Relaxed structures: P-3m1 TiSe2(0001) on P-62m NaO(0001)

6 cells of TiSe2(0001) on 2 of NaO(0001), with [1-100] along [2-1-10]; the film is strained by −0.6% and −0.6% in the plane and +1.1% along its normal. The learned potential PET-MAD placed the film on the substrate, for up to three pairs of terminations. DFT then relaxed up to 6 Å on each side of the interface, with the rest of the substrate held and the rest of the film rigid, and the same atoms of each slab alone.

The interface (60 Na, 60 O, 24 Se and 12 Ti atoms), relaxed in r2SCAN+rVV10:
156
Lattice="-3.0528 5.2875 0 -9.1583 -5.2875 0 0 0 48" pbc="T T F"
O -3.044 1.196 6.773
Na -4.693 2.558 6.845
Na -4.349 -0.471 7.581
Na -1.245 0.323 7.631
O -6.578 2.723 7.98
O -3.129 1.489 8.284
O -5.566 3.768 8.45
O -11.644 0.153 8.99
O -6.265 -0.589 9.073
Na -2.325 3.287 9.55
Na -5.131 1.828 9.585
Na -7.954 -3.22 9.826
Na -4.768 -2.018 9.835
Na -8.266 0.035 9.779
Na -2.371 0.016 9.995
O -0.053 0.082 10.393
O -6.048 -0.063 10.498
O -9.149 -1.73 11.082
O -9.114 1.743 11.12
O -3.089 1.781 11.23
O -6.093 3.515 11.312
Na -10.074 -3.655 11.919
Na -6.98 -1.586 11.937
Na -10.424 -0.017 11.862
Na -4.289 0 12.017
Na -6.983 1.558 11.995
Na -3.971 3.702 11.976
O -9.137 -1.74 12.623
O -9.156 1.736 12.655
O -3.07 -1.772 12.839
O -3.047 1.772 12.76
O -6.106 0 13.407
O 0 0 13.407
Na -8.041 -3.353 14.169
Na -4.989 -1.935 14.169
Na -8.339 0 14.169
Na -2.234 0 14.169
Na -4.989 1.934 14.169
Na -1.936 3.353 14.169
O -6.106 0 14.931
O 0 0 14.931
O -6.105 -3.525 15.597
O -9.158 -1.762 15.597
O -3.053 -1.763 15.597
O -3.053 1.762 15.597
Na -7.022 -1.587 16.369
Na -10.379 0 16.369
Na -4.273 0 16.369
Na -7.022 1.587 16.369
Na -0.916 1.587 16.369
Na -3.969 3.701 16.369
O -6.105 -3.525 17.141
O -9.158 -1.762 17.141
O -3.053 -1.763 17.141
O -3.053 1.762 17.141
O -6.106 0 17.807
O 0 0 17.807
Na -8.041 -3.353 18.569
Na -4.989 -1.935 18.569
Na -8.339 0 18.569
Na -2.234 0 18.569
Na -4.989 1.934 18.569
Na -1.936 3.353 18.569
O -6.106 0 19.331
O 0 0 19.331
O -6.105 -3.525 19.997
O -9.158 -1.762 19.997
O -3.053 -1.763 19.997
O -3.053 1.762 19.997
Na -7.022 -1.587 20.769
Na -10.379 0 20.769
Na -4.273 0 20.769
Na -7.022 1.587 20.769
Na -0.916 1.587 20.769
Na -3.969 3.701 20.769
O -6.105 -3.525 21.541
O -9.158 -1.762 21.541
O -3.053 -1.763 21.541
O -3.053 1.762 21.541
O -6.106 0 22.207
O 0 0 22.207
Na -8.041 -3.353 22.969
Na -4.989 -1.935 22.969
Na -8.339 0 22.969
Na -2.234 0 22.969
Na -4.989 1.934 22.969
Na -1.936 3.353 22.969
O -6.106 0 23.731
O 0 0 23.731
O -9.14 -1.786 24.297
O -9.183 1.745 24.367
O -3.091 -1.738 24.455
O -3.031 1.792 24.474
Na -10.38 -0.037 25.14
Na -6.987 -1.564 25.158
Na -0.877 1.517 25.167
Na -7.06 1.616 25.196
Na -4.261 0.062 25.254
Na -4.024 3.743 25.3
O -9.087 -1.8 25.817
O -6.157 -3.533 25.894
O -3.147 -1.742 25.99
O -2.988 1.789 26.009
O -6.151 0.127 26.631
O -3.023 5.168 26.771
Na -10.853 -1.934 27.143
Na -7.993 -3.446 27.433
Na -8.366 0.015 27.371
Na -4.918 2.199 27.398
Na -5.137 -1.72 27.459
Na -1.893 0.576 27.846
O -3.491 4.276 27.926
O -6.093 0.355 28.116
O -9.126 -1.771 28.623
O -6.042 -3.176 28.79
O -9.86 -2.985 28.941
O -9.702 0.85 29.131
Na -11.006 -0.897 29.705
Na -7.521 0.853 29.907
Na -7.844 -2.771 30.154
Se -2.65 -0.981 32.235
Se -2.643 2.542 32.238
Se -8.763 -4.527 32.275
Se -5.689 -2.741 32.277
Se -8.753 -0.968 32.276
Se -5.686 0.78 32.253
Ti -7.722 -2.754 33.835
Ti -10.797 -1.004 33.823
Ti -4.659 -0.978 33.81
Ti -7.723 0.784 33.836
Ti -1.641 0.773 33.796
Ti -4.678 2.554 33.79
Se -9.768 -2.763 35.323
Se -6.704 -0.991 35.328
Se -9.762 0.765 35.333
Se -3.664 0.783 35.314
Se -6.699 2.543 35.324
Se -3.666 4.3 35.32
Se -8.737 -4.521 38.367
Se -5.684 -2.759 38.367
Se -8.737 -0.996 38.367
Se -2.631 -0.996 38.367
Se -5.684 0.766 38.367
Se -2.631 2.529 38.367
Ti -7.721 -2.771 39.896
Ti -10.774 -1.008 39.896
Ti -4.668 -1.008 39.896
Ti -7.721 0.754 39.896
Ti -1.616 0.754 39.896
Ti -4.668 2.517 39.896
Se -9.754 -2.76 41.422
Se -6.702 -0.998 41.422
Se -9.754 0.765 41.422
Se -3.649 0.765 41.422
Se -6.702 2.527 41.422
Se -3.649 4.29 41.422

The strained slab of P-3m1 TiSe2(0001) alone (24 Se and 12 Ti atoms), relaxed in r2SCAN+rVV10:
36
Lattice="-3.0528 5.2875 0 -9.1583 -5.2875 0 0 0 22.4" pbc="T T F"
Se -8.742 -4.504 6.559
Se -5.69 -2.741 6.558
Se -8.742 -0.978 6.558
Se -2.637 -0.979 6.559
Se -5.689 0.784 6.558
Se -2.637 2.546 6.558
Ti -7.723 -2.742 8.09
Ti -10.777 -0.981 8.091
Ti -4.67 -0.979 8.091
Ti -7.725 0.783 8.091
Ti -1.617 0.783 8.09
Ti -4.672 2.544 8.091
Se -9.759 -2.742 9.616
Se -6.706 -0.98 9.616
Se -9.759 0.783 9.616
Se -3.653 0.783 9.616
Se -6.706 2.546 9.616
Se -3.653 4.308 9.616
Se -8.739 -4.507 12.67
Se -5.687 -2.745 12.67
Se -8.739 -0.982 12.67
Se -2.634 -0.982 12.67
Se -5.687 0.78 12.67
Se -2.634 2.543 12.67
Ti -7.724 -2.757 14.199
Ti -10.776 -0.994 14.199
Ti -4.671 -0.994 14.199
Ti -7.724 0.768 14.199
Ti -1.618 0.768 14.199
Ti -4.671 2.531 14.199
Se -9.757 -2.746 15.725
Se -6.704 -0.984 15.725
Se -9.757 0.779 15.725
Se -3.651 0.779 15.725
Se -6.704 2.541 15.725
Se -3.651 4.304 15.725
